Relaxed crystal structures

SnHSI (C2/m), relaxed in optB86b-vdW:
{"group": "C2/m", "cell": {"a": 12.039, "b": 4.309, "c": 8.89, "beta": 119.72}, "sites": [["Sn", "4i", 0.1895, 0, 0.2089], ["H", "4i", 0.0875, 0, 0.6185], ["S", "4i", 0.1826, 0, 0.5779], ["I", "4i", 0.4185, 0, 0.1447]]}

Cs2SnI6 (Fm-3m), relaxed in optB86b-vdW:
{"group": "Fm-3m", "cell": {"a": 11.599}, "sites": [["Cs", "8c", 0.25, 0.25, 0.25], ["Sn", "4a", 0, 0, 0], ["I", "24e", 0.2497, 0, 0]]}

CsSnI3 (Pm-3m), relaxed in optB86b-vdW:
{"group": "Pm-3m", "cell": {"a": 6.158}, "sites": [["Cs", "1a", 0, 0, 0], ["Sn", "1b", 0.5, 0.5, 0.5], ["I", "3c", 0, 0.5, 0.5]]}

SnICl (Pnma), relaxed in optB86b-vdW:
{"group": "Pnma", "cell": {"a": 8.432, "b": 4.374, "c": 10.102}, "sites": [["Sn", "4c", 0.3484, 0.25, 0.1471], ["Cl", "4c", 0.1458, 0.25, 0.4466], ["I", "4c", 0.0085, 0.25, 0.8308]]}

SnI2Cl6 (I4/m), relaxed in optB86b-vdW:
{"group": "I4/m", "cell": {"a": 8.478, "c": 8.029}, "sites": [["Sn", "2a", 0, 0, 0], ["I", "4c", 0, 0.5, 0], ["Cl", "8h", 0.2497, 0.1734, 0], ["Cl", "4e", 0, 0, 0.2945]]}

SnI2Cl6 (C2/m), relaxed in optB86b-vdW:
{"group": "C2/m", "cell": {"a": 6.018, "b": 13.281, "c": 7.745, "beta": 112.77}, "sites": [["Sn", "2a", 0, 0, 0], ["I", "4h", 0, 0.1446, 0.5], ["Cl", "8j", 0.8284, 0.1421, 0.1389], ["Cl", "4i", 0.3704, 0, 0.2605]]}

SnI2Cl6 (P-1), relaxed in optB86b-vdW:
{"group": "P-1", "cell": {"a": 6.404, "b": 6.762, "c": 7.59, "alpha": 90.47, "beta": 65.83, "gamma": 69.49}, "sites": [["Sn", "1a", 0, 0, 0], ["I", "2i", 0.2017, 0.691, 0.4384], ["Cl", "2i", 0.0502, 0.6556, 0.8034], ["Cl", "2i", 0.3471, 0.7669, 0.0813], ["Cl", "2i", 0.3122, 1.0582, 0.7312]]}

SnI2Cl6 (P-1), relaxed in r2SCAN+rVV10:
{"group": "P-1", "cell": {"a": 6.417, "b": 6.74, "c": 7.565, "alpha": 90.72, "beta": 65.84, "gamma": 69.77}, "sites": [["Sn", "1a", 0, 0, 0], ["I", "2i", 0.2016, 0.6919, 0.4379], ["Cl", "2i", 0.0536, 0.657, 0.8017], ["Cl", "2i", 0.3418, 0.7684, 0.0817], ["Cl", "2i", 0.308, 0.0603, 0.7342]]}
